Relaxed crystal structures

In2Te2Se (Cc), relaxed in r2SCAN:
{"group": "Cc", "cell": {"a": 7.506, "b": 13.057, "c": 7.611, "beta": 109.03}, "sites": [["In", "4a", 0, 0.0888, 0], ["In", "4a", 0.0468, 0.2562, 0.5085], ["Te", "4a", 0.1506, 0.2725, 0.9001], ["Te", "4a", 0.188, 0.0759, 0.3906], ["Se", "4a", 0.143, 0.4151, 0.3667]]}

In2Se2S (P61), relaxed in r2SCAN:
{"group": "P6_1", "cell": {"a": 7.162, "c": 19.464}, "sites": [["In", "6a", 0.021, 0.3613, 0.044], ["In", "6a", 0.7075, 0.7028, 1.0142], ["Se", "6a", 0.3515, 0.3191, 0.0126], ["Se", "6a", 0.6744, 0.0451, 0.9952], ["S", "6a", 0.0585, 0.7246, 0.0416]]}
